Fr3Na2AgSbP (R3m)

Fr3Na2AgSbP was built from Fr3K2AgSb2 (R-3m; itself a constructed crystal) by replacing 50% of the Sb by P in an ordered pattern, then replacing K by Na.

Method
Structure relaxed by r2SCAN in the program VASP. Also run on that structure: AK13 (VASP). Relaxed separately: PBEsol (VASP) and the machine-learned potential PET-MAD-S 1.6.

Computing times, on virtual CPUs of a shared AMD EPYC server
Method | k-points | One run
r2SCAN (VASP) | 5×5×5 | 5.8 min on 2 CPUs
PBEsol (VASP) | 5×5×5 | 3.8 min on 1 CPU
AK13 (VASP) | 5×5×5 | 4.5 min on 1 CPU
HSE06 (VASP) | 3×3×3 | 2.8 min on 16 CPUs
PET-MAD-S 1.6 | n/a | under 1 s on 1 CPU
One run is the wall time to compute the 8-atom cell from scratch, at fixed geometry with those k-points, plus any analysis of its bands, orbitals and charges, which differs between methods.

Spin-orbit coupling is left out of the properties listed below, though the crystal holds Sb. The formation energy's elemental references include orthorhombic P. AK13 is Armiento and Kümmel's GGA for exchange, whose potential mimics the derivative discontinuity, with no correlation.

Structure
The crystal is trigonal, R3m (No. 160, hexagonal axes), with a = 6.068 Å, c = 27.644 Å. Its sites are Na 3a (0, 0, 0.7034), 3a (0, 0, 0.2894); Ag 3a (0, 0, 0.5082); P 3a (0, 0, 0.5957); Sb 3a (0, 0, 0.4082); Fr 3a (0, 0, 0.9973), 3a (0, 0, 0.8618), 3a (0, 0, 0.1360).

Properties
Property | r2SCAN | PBEsol | PET-MAD-S 1.6 | AK13
Band gap (eV) | 0.96 | 0.59 | n/a | 2.54
Formation energy (eV/atom) | −0.343 | −0.233 | −0.325 | n/a
Volume per atom (Å³) | 36.73 | 34.91 | 36.55 | n/a
Harmonic-mean electron mass (m_e) | 0.163 | 0.129 | n/a | n/a
Harmonic-mean hole mass (m_e) | 0.97 | 0.96 | n/a | n/a

In r2SCAN the gap is indirect; the valence edge is mainly Sb p and P p.

Stability
At 0 K, PET-MAD-S 1.6 finds it unstable, with imaginary vibration at the zone centre (down to 28i cm⁻¹).